Relaxed structures: P4/mbm Ta3B2(110) on C2/m NbSb2(001)

4 cells of Ta3B2(110) on 6 of NbSb2(001), with [1-1-2] along [110]; the film is strained by +2.4% and −4.0% in the plane and +0.5% along its normal. The learned potential PET-MAD placed the film on the substrate, for up to three pairs of terminations. DFT then relaxed up to 6 Å on each side of the interface, with the rest of the substrate held and the rest of the film rigid, and the same atoms of each slab alone.

The interface (48 B, 24 Nb, 48 Sb and 72 Ta atoms), relaxed in r2SCAN+rVV10:
192
Lattice="-3.6578 10.2621 0 -10.9735 0 0 0 0 40.32" pbc="T T F"
Sb -9.147 0.572 6.877
Sb -5.489 0.572 6.877
Sb -1.831 0.572 6.877
Sb -10.976 5.703 6.877
Sb -7.318 5.703 6.877
Sb -3.66 5.703 6.877
Sb -10.974 2.742 7.59
Sb -7.316 2.742 7.59
Sb -3.659 2.742 7.59
Sb -12.803 7.873 7.59
Sb -9.145 7.873 7.59
Sb -5.487 7.873 7.59
Nb -9.144 1.734 9.568
Nb -5.486 1.734 9.568
Nb -1.828 1.734 9.568
Nb -10.973 6.865 9.568
Nb -7.315 6.865 9.568
Nb -3.657 6.865 9.568
Sb -9.144 4.655 10.119
Sb -5.486 4.655 10.119
Sb -1.828 4.655 10.119
Sb -10.973 9.787 10.119
Sb -7.315 9.787 10.119
Sb -3.657 9.787 10.119
Sb -10.974 2.377 11.749
Sb -7.316 2.377 11.749
Sb -3.658 2.377 11.749
Sb -12.802 7.508 11.749
Sb -9.145 7.508 11.749
Sb -5.487 7.508 11.749
Nb -9.145 0.176 12.329
Nb -5.487 0.176 12.329
Nb -1.829 0.176 12.329
Nb -10.974 5.307 12.329
Nb -7.316 5.307 12.329
Nb -3.658 5.307 12.329
Sb -9.145 4.411 14.314
Sb -5.487 4.411 14.314
Sb -1.829 4.411 14.314
Sb -10.973 9.542 14.314
Sb -7.316 9.542 14.314
Sb -3.658 9.542 14.314
Sb -9.145 1.656 14.828
Sb -5.487 1.656 14.828
Sb -1.829 1.656 14.828
Sb -10.973 6.787 14.828
Sb -7.316 6.787 14.828
Sb -3.658 6.787 14.828
Nb -10.955 0.733 16.81
Nb -7.354 0.763 16.813
Nb -3.617 0.782 16.831
Nb -12.801 5.887 16.842
Nb -9.171 5.895 16.796
Nb -5.5 5.888 16.826
Sb -11.061 3.673 17.221
Sb -7.31 3.665 17.184
Sb -5.501 8.813 17.206
Sb -12.707 8.768 17.319
Sb -9.238 8.879 17.332
Sb -3.653 3.677 17.442
Sb -7.346 6.487 18.992
Sb -9.117 1.311 19.079
Sb -1.802 1.383 19.081
Sb -10.93 6.576 19.145
Nb -9.22 4.258 19.213
Nb -3.618 9.27 19.294
Nb -7.337 9.4 19.333
Nb -5.714 4.123 19.456
Sb -3.764 6.299 19.463
Nb -1.692 4.313 19.566
Nb -10.951 9.405 19.698
Sb -5.436 1.343 19.906
Ta -10.109 2.758 21.4
Ta -6.345 7.866 21.388
Ta -1.008 0.123 21.489
Ta -8.129 5.273 21.464
Ta -9.197 0.091 21.73
Ta -7.341 2.734 21.733
Ta -9.14 7.88 21.718
Ta -1.882 2.717 21.808
Ta -10.947 5.291 21.756
Ta -3.62 7.88 21.83
Ta -3.656 0.171 21.872
Ta -5.384 5.326 21.851
Ta -6.408 0.151 22.53
Ta -2.687 5.279 22.538
Ta -4.609 2.744 22.557
Ta -11.868 7.87 22.565
B -10.964 1.437 23.154
B -9.146 3.993 23.15
B -7.3 6.589 23.168
B -5.489 9.109 23.219
B -4.702 0.884 24.046
Ta -8.755 1.801 24.043
B -6.302 2.009 24.035
B -2.855 3.444 24.047
B -11.977 6.003 24.037
Ta -9.522 6.198 24.044
B -2.613 7.133 24.047
B -10.154 8.563 24.014
B -11.779 9.703 24.017
Ta -2.214 1.077 24.089
Ta -11.361 3.64 24.074
Ta -6.924 4.359 24.076
B -4.44 4.565 24.058
Ta -5.086 6.928 24.092
Ta -7.707 8.761 24.086
Ta -14.236 9.511 24.093
B -10.965 1.446 25.027
B -9.14 3.998 25.015
B -7.313 6.566 25.027
B -5.486 9.131 25.049
Ta -6.405 0.155 25.611
Ta -4.573 2.72 25.617
Ta -2.733 5.285 25.615
Ta -11.876 7.853 25.616
Ta -9.137 0.158 26.254
Ta -3.663 0.156 26.262
Ta -7.317 2.718 26.251
Ta -1.826 2.721 26.261
Ta -10.964 5.288 26.253
Ta -5.483 5.281 26.264
Ta -9.144 7.849 26.253
Ta -3.649 7.848 26.265
Ta -0.91 0.154 26.897
Ta -10.055 2.72 26.897
Ta -8.226 5.285 26.897
Ta -6.397 7.851 26.897
B -5.482 1.436 27.503
B -3.654 4.001 27.503
B -12.798 6.567 27.503
B -10.969 9.132 27.503
B -10.176 0.877 28.454
Ta -7.695 1.065 28.454
Ta -3.271 1.806 28.454
B -0.79 1.996 28.454
B -8.347 3.443 28.454
Ta -5.866 3.631 28.454
Ta -12.415 4.372 28.454
B -9.935 4.562 28.454
B -6.519 6.008 28.454
Ta -4.037 6.197 28.454
Ta -10.587 6.937 28.454
B -8.106 7.127 28.454
B -4.69 8.574 28.454
Ta -13.181 8.762 28.454
Ta -8.758 9.503 28.454
B -6.277 9.693 28.454
B -5.483 1.436 29.405
B -3.654 4.002 29.405
B -12.799 6.567 29.405
B -10.97 9.133 29.405
Ta -0.91 0.155 29.994
Ta -10.055 2.72 29.994
Ta -8.226 5.286 29.994
Ta -6.397 7.851 29.994
Ta -3.636 0.143 30.646
Ta -9.159 0.166 30.645
Ta -7.33 2.732 30.645
Ta -1.807 2.708 30.646
Ta -10.951 5.274 30.646
Ta -5.501 5.297 30.645
Ta -9.122 7.839 30.646
Ta -3.672 7.862 30.645
Ta -6.399 0.153 31.336
Ta -4.57 2.719 31.336
Ta -2.741 5.284 31.336
Ta -11.885 7.85 31.336
B -10.969 1.435 31.785
B -9.14 4 31.785
B -7.311 6.566 31.785
B -5.482 9.132 31.785
B -4.67 0.863 32.692
B -6.298 2.009 32.691
B -2.841 3.428 32.692
B -4.469 4.574 32.691
B -11.986 5.994 32.692
B -2.64 7.14 32.691
B -10.157 8.559 32.692
B -11.785 9.705 32.691
Ta -2.186 1.054 32.887
Ta -8.779 1.818 32.884
Ta -11.331 3.62 32.887
Ta -6.95 4.383 32.884
Ta -9.502 6.185 32.887
Ta -5.121 6.949 32.884
Ta -7.673 8.751 32.887
Ta -14.266 9.514 32.884
B -10.965 1.436 33.515
B -9.136 4.002 33.515
B -7.307 6.568 33.515
B -5.479 9.133 33.515

The strained slab of P4/mbm Ta3B2(110) alone (48 B and 72 Ta atoms), relaxed in r2SCAN+rVV10:
120
Lattice="-3.6578 10.2621 0 -10.9735 0 0 0 0 25.6" pbc="T T F"
Ta -0.949 0.154 6.752
Ta -10.093 2.719 6.752
Ta -8.264 5.285 6.752
Ta -6.436 7.85 6.752
Ta -3.671 0.141 7.149
Ta -9.2 0.167 7.149
Ta -7.371 2.732 7.149
Ta -1.842 2.707 7.149
Ta -10.987 5.272 7.149
Ta -5.542 5.298 7.149
Ta -9.158 7.838 7.149
Ta -3.713 7.863 7.149
Ta -6.435 0.154 7.928
Ta -4.606 2.72 7.928
Ta -2.777 5.285 7.928
Ta -11.922 7.851 7.928
B -11.008 1.437 8.473
B -9.179 4.002 8.473
B -7.35 6.568 8.473
B -5.521 9.133 8.473
B -4.706 0.866 9.384
Ta -2.244 1.064 9.402
Ta -8.798 1.809 9.402
B -6.336 2.007 9.385
B -2.877 3.431 9.384
Ta -11.389 3.63 9.402
Ta -6.969 4.375 9.402
B -4.507 4.573 9.385
B -12.022 5.997 9.384
Ta -9.56 6.195 9.402
Ta -5.14 6.94 9.402
B -2.678 7.139 9.385
B -10.193 8.562 9.384
Ta -7.731 8.761 9.402
Ta -14.285 9.506 9.402
B -11.823 9.704 9.385
B -11.008 1.437 10.365
B -9.179 4.002 10.365
B -7.35 6.568 10.365
B -5.521 9.133 10.365
Ta -6.436 0.154 10.962
Ta -4.607 2.719 10.962
Ta -2.778 5.285 10.962
Ta -11.922 7.85 10.962
Ta -9.178 0.154 11.596
Ta -3.693 0.154 11.596
Ta -7.349 2.719 11.596
Ta -1.864 2.72 11.596
Ta -11.008 5.285 11.596
Ta -5.52 5.285 11.596
Ta -9.18 7.851 11.596
Ta -3.691 7.85 11.596
Ta -0.949 0.154 12.235
Ta -10.093 2.72 12.235
Ta -8.264 5.285 12.235
Ta -6.435 7.851 12.235
B -5.521 1.436 12.842
B -3.692 4.002 12.842
B -12.836 6.567 12.842
B -11.007 9.133 12.842
B -10.214 0.878 13.792
Ta -7.733 1.066 13.792
Ta -3.309 1.807 13.792
B -0.828 1.997 13.792
B -8.386 3.443 13.792
Ta -5.904 3.631 13.792
Ta -12.454 4.372 13.792
B -9.973 4.562 13.792
B -6.557 6.009 13.792
Ta -4.075 6.197 13.792
Ta -10.625 6.938 13.792
B -8.144 7.128 13.792
B -4.728 8.574 13.792
Ta -13.22 8.762 13.792
Ta -8.796 9.503 13.792
B -6.315 9.693 13.792
B -5.521 1.437 14.743
B -3.692 4.002 14.743
B -12.837 6.568 14.743
B -11.008 9.133 14.743
Ta -0.949 0.155 15.332
Ta -10.093 2.72 15.332
Ta -8.264 5.286 15.332
Ta -6.435 7.852 15.332
Ta -3.674 0.143 15.985
Ta -9.197 0.166 15.983
Ta -7.368 2.732 15.983
Ta -1.845 2.708 15.985
Ta -10.989 5.274 15.985
Ta -5.539 5.297 15.983
Ta -9.161 7.839 15.985
Ta -3.71 7.863 15.983
Ta -6.437 0.153 16.675
Ta -4.608 2.719 16.675
Ta -2.779 5.284 16.675
Ta -11.924 7.85 16.675
B -11.007 1.435 17.124
B -9.178 4.001 17.124
B -7.349 6.566 17.124
B -5.52 9.132 17.124
B -4.708 0.863 18.03
B -6.336 2.009 18.029
B -2.88 3.429 18.03
B -4.507 4.574 18.029
B -12.024 5.994 18.03
B -2.679 7.14 18.029
B -10.195 8.56 18.03
B -11.823 9.705 18.029
Ta -2.224 1.054 18.225
Ta -8.817 1.818 18.223
Ta -11.369 3.62 18.225
Ta -6.988 4.383 18.223
Ta -9.54 6.185 18.225
Ta -5.159 6.949 18.223
Ta -7.711 8.751 18.225
Ta -14.304 9.514 18.223
B -11.003 1.437 18.854
B -9.174 4.002 18.854
B -7.346 6.568 18.854
B -5.517 9.133 18.854

The interface (48 B, 24 Nb, 48 Sb and 72 Ta atoms), relaxed in r2SCAN+rVV10:
192
Lattice="-3.6578 10.2621 0 -10.9735 0 0 0 0 40.32" pbc="T T F"
Sb -9.147 0.572 7.027
Sb -5.489 0.572 7.027
Sb -1.831 0.572 7.027
Sb -10.976 5.703 7.027
Sb -7.318 5.703 7.027
Sb -3.66 5.703 7.027
Sb -10.974 2.742 7.739
Sb -7.316 2.742 7.739
Sb -3.659 2.742 7.739
Sb -12.803 7.873 7.739
Sb -9.145 7.873 7.739
Sb -5.487 7.873 7.739
Nb -9.144 1.734 9.717
Nb -5.486 1.734 9.717
Nb -1.828 1.734 9.717
Nb -10.973 6.865 9.717
Nb -7.315 6.865 9.717
Nb -3.657 6.865 9.717
Sb -9.144 4.655 10.268
Sb -5.486 4.655 10.268
Sb -1.828 4.655 10.268
Sb -10.973 9.787 10.268
Sb -7.315 9.787 10.268
Sb -3.657 9.787 10.268
Sb -10.974 2.377 11.899
Sb -7.316 2.377 11.899
Sb -3.658 2.377 11.899
Sb -12.802 7.508 11.899
Sb -9.145 7.508 11.899
Sb -5.487 7.508 11.899
Nb -9.145 0.176 12.479
Nb -5.487 0.176 12.479
Nb -1.829 0.176 12.479
Nb -10.974 5.307 12.479
Nb -7.316 5.307 12.479
Nb -3.658 5.307 12.479
Sb -9.145 4.411 14.463
Sb -5.487 4.411 14.463
Sb -1.829 4.411 14.463
Sb -10.973 9.542 14.463
Sb -7.316 9.542 14.463
Sb -3.658 9.542 14.463
Sb -9.145 1.656 14.977
Sb -5.487 1.656 14.977
Sb -1.829 1.656 14.977
Sb -10.973 6.787 14.977
Sb -7.316 6.787 14.977
Sb -3.658 6.787 14.977
Nb -12.816 5.884 16.931
Nb -9.123 5.921 16.943
Nb -10.955 0.715 16.957
Nb -7.327 0.779 16.966
Nb -3.712 0.779 16.968
Nb -5.465 5.855 17.064
Sb -10.885 3.685 17.258
Sb -9.222 8.844 17.312
Sb -3.628 3.721 17.475
Sb -5.524 8.835 17.472
Sb -7.268 3.715 17.562
Sb -12.931 8.79 17.591
Sb -10.978 6.656 18.998
Sb -1.759 1.214 19.118
Sb -9.201 1.475 19.151
Sb -5.583 1.569 19.237
Sb -3.572 6.367 19.328
Sb -7.331 6.643 19.295
Nb -1.521 4.195 19.448
Nb -7.557 9.493 19.496
Nb -9.283 4.326 19.595
Nb -10.937 9.449 19.615
Nb -6.341 4.209 20.428
Nb -13.959 9.376 20.399
B -11.055 5.411 21.016
B -9.242 8.2 21.074
B -1.905 2.894 21.187
B -3.733 0.419 21.297
Ta -10.679 3.271 21.845
B -8.133 3.489 21.808
Ta -11.476 7.729 21.802
B -12.119 10.123 21.841
Ta -5.935 0.077 21.904
Ta -1.506 0.668 21.89
Ta -4.178 2.642 21.872
Ta -2.307 5.152 21.874
Ta -8.799 5.898 21.86
Ta -7.047 8.431 21.921
B -10.018 0.874 21.984
B -6.654 2.468 22.009
B -4.83 4.999 22.008
B -6.296 6.03 22.001
B -2.986 7.582 21.96
B -4.511 8.615 22.03
B -11.048 5.505 22.826
B -1.914 2.938 22.918
B -9.27 8.132 22.861
B -3.732 0.387 22.98
Ta -8.331 1.673 23.452
Ta -6.51 4.25 23.527
Ta -4.656 6.804 23.508
Ta -13.785 9.356 23.51
Ta -11.06 1.663 24.102
Ta -5.578 1.686 24.11
Ta -9.239 4.233 24.06
Ta -3.746 4.24 24.097
Ta -12.88 6.793 24.07
Ta -7.41 6.817 24.089
Ta -11.063 9.372 24.078
Ta -5.568 9.362 24.129
Ta -2.83 1.676 24.75
Ta -11.966 4.236 24.727
Ta -10.15 6.799 24.706
Ta -8.331 9.371 24.756
B -9.225 0.39 25.348
B -7.414 2.955 25.347
B -5.576 5.524 25.362
B -3.734 8.084 25.36
Ta -0.465 0.015 26.302
Ta -7.021 0.763 26.297
B -4.546 0.95 26.306
B -1.115 2.4 26.3
Ta -9.614 2.583 26.293
Ta -5.194 3.329 26.297
B -2.71 3.521 26.296
B -10.259 4.96 26.284
Ta -7.79 5.146 26.291
Ta -3.357 5.889 26.295
B -11.852 6.078 26.288
B -8.444 7.524 26.292
Ta -5.957 7.71 26.304
Ta -12.506 8.457 26.291
B -10.037 8.641 26.292
B -6.609 10.092 26.301
B -9.231 0.389 27.25
B -7.402 2.954 27.25
B -5.574 5.52 27.25
B -3.745 8.085 27.25
Ta -2.831 1.672 27.855
Ta -11.976 4.238 27.855
Ta -10.147 6.803 27.855
Ta -8.318 9.369 27.855
Ta -11.061 1.672 28.49
Ta -5.574 1.672 28.49
Ta -9.232 4.237 28.49
Ta -3.745 4.238 28.49
Ta -12.89 6.803 28.49
Ta -7.403 6.803 28.49
Ta -11.061 9.369 28.49
Ta -5.574 9.368 28.49
Ta -8.318 1.671 29.1
Ta -6.489 4.237 29.1
Ta -4.66 6.802 29.1
Ta -13.804 9.368 29.1
B -3.746 0.387 29.717
B -1.917 2.953 29.717
B -11.062 5.518 29.717
B -9.233 8.084 29.717
Ta -5.961 0.02 30.674
Ta -1.529 0.755 30.674
B -10.041 0.954 30.683
B -6.595 2.386 30.683
Ta -4.132 2.586 30.674
Ta -10.674 3.321 30.674
B -8.213 3.52 30.683
B -4.766 4.951 30.683
Ta -2.303 5.151 30.674
Ta -8.845 5.886 30.674
B -6.384 6.085 30.683
B -2.937 7.517 30.683
Ta -11.447 7.717 30.674
Ta -7.016 8.452 30.674
B -4.555 8.651 30.683
B -12.081 10.082 30.683
B -3.744 0.388 31.616
B -1.916 2.954 31.616
B -11.06 5.519 31.616
B -9.231 8.085 31.616
Ta -8.317 1.671 32.14
Ta -6.488 4.237 32.14
Ta -4.659 6.802 32.14
Ta -13.804 9.367 32.14
Ta -11.068 1.673 32.954
Ta -5.569 1.668 32.956
Ta -9.24 4.239 32.954
Ta -3.74 4.234 32.956
Ta -12.885 6.799 32.956
Ta -7.411 6.804 32.954
Ta -11.056 9.365 32.956
Ta -5.582 9.37 32.954
Ta -2.832 1.674 33.345
Ta -11.977 4.239 33.345
Ta -10.148 6.805 33.345
Ta -8.319 9.37 33.345

The strained slab of P4/mbm Ta3B2(110) alone (48 B and 72 Ta atoms), relaxed in r2SCAN+rVV10:
120
Lattice="-3.6578 10.2621 0 -10.9735 0 0 0 0 25.6" pbc="T T F"
B -3.745 0.379 6.729
B -1.916 2.944 6.729
B -11.061 5.51 6.729
B -9.232 8.075 6.729
Ta -1.552 0.759 7.388
Ta -4.109 2.564 7.388
Ta -10.697 3.324 7.388
Ta -2.28 5.13 7.388
Ta -8.868 5.89 7.388
Ta -11.425 7.695 7.388
Ta -7.039 8.455 7.388
Ta -9.596 10.261 7.388
B -10.067 0.967 7.529
B -6.569 2.356 7.529
B -8.238 3.533 7.529
B -4.74 4.922 7.529
B -6.409 6.098 7.529
B -2.911 7.487 7.529
B -4.58 8.664 7.529
B -12.055 10.053 7.529
B -3.745 0.379 8.483
B -1.916 2.944 8.483
B -11.061 5.51 8.483
B -9.232 8.075 8.483
Ta -8.318 1.661 8.87
Ta -6.489 4.227 8.87
Ta -4.66 6.793 8.87
Ta -13.804 9.358 8.87
Ta -11.07 1.668 9.616
Ta -5.565 1.655 9.616
Ta -9.241 4.234 9.616
Ta -3.736 4.22 9.616
Ta -12.88 6.786 9.616
Ta -7.412 6.799 9.616
Ta -11.052 9.351 9.616
Ta -5.583 9.365 9.616
Ta -2.831 1.662 10.268
Ta -11.975 4.227 10.268
Ta -10.146 6.793 10.268
Ta -8.318 9.358 10.268
B -9.232 0.379 10.833
B -7.403 2.944 10.833
B -5.574 5.51 10.833
B -3.745 8.075 10.833
Ta -0.463 0.001 11.795
Ta -7.028 0.756 11.795
B -4.553 0.945 11.814
B -1.109 2.378 11.814
Ta -9.607 2.567 11.795
Ta -5.199 3.322 11.794
B -2.724 3.511 11.814
B -10.254 4.944 11.814
Ta -7.778 5.132 11.795
Ta -3.37 5.887 11.795
B -11.868 6.076 11.814
B -8.425 7.509 11.814
Ta -5.949 7.698 11.795
Ta -12.515 8.453 11.794
B -10.04 8.642 11.814
B -6.596 10.075 11.814
B -9.232 0.378 12.756
B -7.403 2.944 12.756
B -5.574 5.509 12.756
B -3.745 8.075 12.756
Ta -2.831 1.662 13.361
Ta -11.976 4.227 13.361
Ta -10.147 6.793 13.361
Ta -8.318 9.358 13.361
Ta -11.061 1.661 13.995
Ta -5.574 1.662 13.996
Ta -9.232 4.227 13.995
Ta -3.745 4.227 13.996
Ta -12.89 6.793 13.996
Ta -7.403 6.792 13.995
Ta -11.061 9.358 13.996
Ta -5.574 9.358 13.995
Ta -8.318 1.661 14.606
Ta -6.489 4.227 14.606
Ta -4.66 6.792 14.606
Ta -13.805 9.358 14.606
B -3.746 0.377 15.223
B -1.917 2.942 15.223
B -11.062 5.508 15.223
B -9.233 8.073 15.223
Ta -5.961 0.01 16.18
Ta -1.529 0.745 16.18
B -10.042 0.944 16.189
B -6.595 2.376 16.189
Ta -4.132 2.575 16.18
Ta -10.674 3.31 16.18
B -8.213 3.509 16.189
B -4.766 4.941 16.189
Ta -2.303 5.141 16.18
Ta -8.845 5.876 16.18
B -6.384 6.075 16.189
B -2.937 7.507 16.189
Ta -11.448 7.706 16.18
Ta -7.016 8.441 16.18
B -4.555 8.64 16.189
B -12.082 10.072 16.189
B -3.745 0.378 17.121
B -1.916 2.943 17.121
B -11.06 5.509 17.121
B -9.231 8.074 17.121
Ta -8.317 1.661 17.645
Ta -6.488 4.226 17.645
Ta -4.659 6.792 17.645
Ta -13.804 9.357 17.645
Ta -11.069 1.663 18.46
Ta -5.569 1.658 18.461
Ta -9.24 4.228 18.46
Ta -3.74 4.224 18.461
Ta -12.885 6.789 18.461
Ta -7.411 6.794 18.46
Ta -11.056 9.355 18.461
Ta -5.582 9.359 18.46
Ta -2.832 1.663 18.851
Ta -11.977 4.229 18.851
Ta -10.148 6.794 18.851
Ta -8.319 9.36 18.851

The interface (48 B, 24 Nb, 48 Sb and 72 Ta atoms), relaxed in r2SCAN+rVV10:
192
Lattice="-3.6578 10.2621 0 -10.9735 0 0 0 0 40.32" pbc="T T F"
Sb -9.147 0.572 6.572
Sb -5.489 0.572 6.572
Sb -1.831 0.572 6.572
Sb -10.976 5.703 6.572
Sb -7.318 5.703 6.572
Sb -3.66 5.703 6.572
Sb -10.974 2.742 7.284
Sb -7.316 2.742 7.284
Sb -3.659 2.742 7.284
Sb -12.803 7.873 7.284
Sb -9.145 7.873 7.284
Sb -5.487 7.873 7.284
Nb -9.144 1.734 9.263
Nb -5.486 1.734 9.263
Nb -1.828 1.734 9.263
Nb -10.973 6.865 9.263
Nb -7.315 6.865 9.263
Nb -3.657 6.865 9.263
Sb -9.144 4.655 9.813
Sb -5.486 4.655 9.813
Sb -1.828 4.655 9.813
Sb -10.973 9.787 9.813
Sb -7.315 9.787 9.813
Sb -3.657 9.787 9.813
Sb -10.974 2.377 11.444
Sb -7.316 2.377 11.444
Sb -3.658 2.377 11.444
Sb -12.802 7.508 11.444
Sb -9.145 7.508 11.444
Sb -5.487 7.508 11.444
Nb -9.145 0.176 12.024
Nb -5.487 0.176 12.024
Nb -1.829 0.176 12.024
Nb -10.974 5.307 12.024
Nb -7.316 5.307 12.024
Nb -3.658 5.307 12.024
Sb -9.145 4.411 14.009
Sb -5.487 4.411 14.009
Sb -1.829 4.411 14.009
Sb -10.973 9.542 14.009
Sb -7.316 9.542 14.009
Sb -3.658 9.542 14.009
Sb -9.145 1.656 14.522
Sb -5.487 1.656 14.522
Sb -1.829 1.656 14.522
Sb -10.973 6.787 14.522
Sb -7.316 6.787 14.522
Sb -3.658 6.787 14.522
Nb -9.135 5.935 16.421
Nb -10.98 0.735 16.532
Nb -7.282 0.766 16.491
Nb -12.853 5.867 16.526
Nb -5.491 5.898 16.508
Nb -3.665 0.751 16.607
Sb -12.625 8.771 16.71
Sb -7.354 3.693 16.794
Sb -11.146 3.739 16.926
Sb -3.771 3.695 16.929
Sb -9.137 8.817 17.01
Sb -5.545 8.848 17.207
Sb -7.348 6.632 18.545
Sb -1.776 1.698 18.622
Sb -9.128 1.122 18.733
Nb -9.289 4.378 18.811
Nb -3.247 8.79 18.897
Sb -5.642 1.171 18.999
Nb -5.777 4.154 19.07
Sb -3.4 5.902 19.138
Nb -11.068 9.087 19.071
Nb -11.981 3.998 20.187
Sb -10.543 6.561 20.264
Nb -3.243 0.121 20.434
Ta -5.717 7.821 20.618
Ta -0.365 0.277 20.726
Ta -7.674 5.181 20.837
Ta -9.512 2.807 20.865
Ta -8.513 0.029 21.42
Ta -6.547 2.58 21.493
Ta -4.777 5.136 21.542
Ta -2.882 7.698 21.469
B -2.083 1.236 22.132
B -7.443 8.942 22.094
B -11.149 3.868 22.243
B -9.268 6.38 22.238
Ta -9.754 8.656 22.828
Ta -4.287 0.912 22.911
Ta -2.475 3.481 22.912
B -4.652 7 22.938
B -13.832 9.567 22.945
B -6.802 0.768 22.982
Ta -10.835 1.685 23.011
B -8.319 1.86 22.95
B -4.958 3.323 23.038
B -6.491 4.419 22.999
B -3.111 5.914 23.03
Ta -11.571 6.058 22.957
Ta -7.096 6.807 22.987
B -12.259 8.496 22.983
Ta -5.296 9.346 22.983
Ta -8.952 4.227 23.104
B -2.087 1.303 23.935
B -7.546 8.998 23.922
B -11.237 3.885 23.993
B -9.394 6.473 23.977
Ta -8.478 0.042 24.531
Ta -2.974 7.741 24.535
Ta -6.646 2.592 24.566
Ta -4.811 5.164 24.561
Ta -5.739 0.02 25.134
Ta -3.896 2.601 25.15
Ta -11.206 7.747 25.135
Ta -0.245 0.033 25.177
Ta -9.394 2.591 25.201
Ta -7.548 5.176 25.193
Ta -2.074 5.166 25.151
Ta -5.724 7.733 25.174
Ta -3 0.034 25.8
Ta -1.175 2.597 25.818
Ta -10.314 5.175 25.828
Ta -8.477 7.743 25.804
B -7.553 1.309 26.421
B -5.721 3.877 26.424
B -3.893 6.452 26.419
B -13.04 9.012 26.416
B -1.282 0.759 27.367
Ta -9.775 0.948 27.367
Ta -5.351 1.689 27.367
B -2.869 1.877 27.367
B -10.427 3.324 27.367
Ta -7.946 3.514 27.367
Ta -3.522 4.255 27.367
B -12.014 4.443 27.367
B -8.598 5.89 27.367
Ta -6.117 6.079 27.367
Ta -12.667 6.82 27.367
B -10.185 7.008 27.367
B -6.769 8.455 27.367
Ta -4.288 8.645 27.367
Ta -10.838 9.386 27.367
B -8.356 9.574 27.367
B -7.563 1.319 28.318
B -5.734 3.884 28.318
B -3.905 6.45 28.318
B -13.05 9.015 28.318
Ta -2.998 0.041 28.902
Ta -1.169 2.607 28.902
Ta -10.314 5.173 28.902
Ta -8.485 7.738 28.902
Ta -0.245 0.033 29.53
Ta -9.389 2.599 29.53
Ta -7.56 5.165 29.53
Ta -5.731 7.73 29.53
Ta -5.728 0.031 29.605
Ta -3.899 2.597 29.605
Ta -2.07 5.162 29.605
Ta -11.215 7.728 29.605
Ta -8.485 0.04 30.185
Ta -6.656 2.606 30.185
Ta -4.827 5.171 30.185
Ta -2.998 7.737 30.185
B -2.087 1.331 30.721
B -11.231 3.897 30.721
B -9.402 6.462 30.721
B -7.573 9.028 30.721
B -6.76 0.754 31.732
Ta -10.824 1.683 31.701
B -8.396 1.9 31.721
B -4.931 3.32 31.732
Ta -8.995 4.248 31.701
B -6.568 4.465 31.721
B -3.102 5.885 31.732
Ta -7.167 6.814 31.701
B -4.739 7.031 31.721
B -12.246 8.451 31.732
Ta -5.338 9.38 31.701
B -13.883 9.596 31.721
Ta -4.205 0.895 31.832
Ta -2.376 3.461 31.832
Ta -11.521 6.026 31.832
Ta -9.692 8.592 31.832
B -2.005 1.271 32.497
B -11.149 3.837 32.497
B -9.32 6.402 32.497
B -7.491 8.968 32.497
Ta -8.56 0.088 33.141
Ta -6.731 2.653 33.141
Ta -4.902 5.219 33.141
Ta -3.073 7.784 33.141
Ta -0.283 0.066 33.838
Ta -9.428 2.631 33.838
Ta -7.599 5.197 33.838
Ta -5.77 7.762 33.838
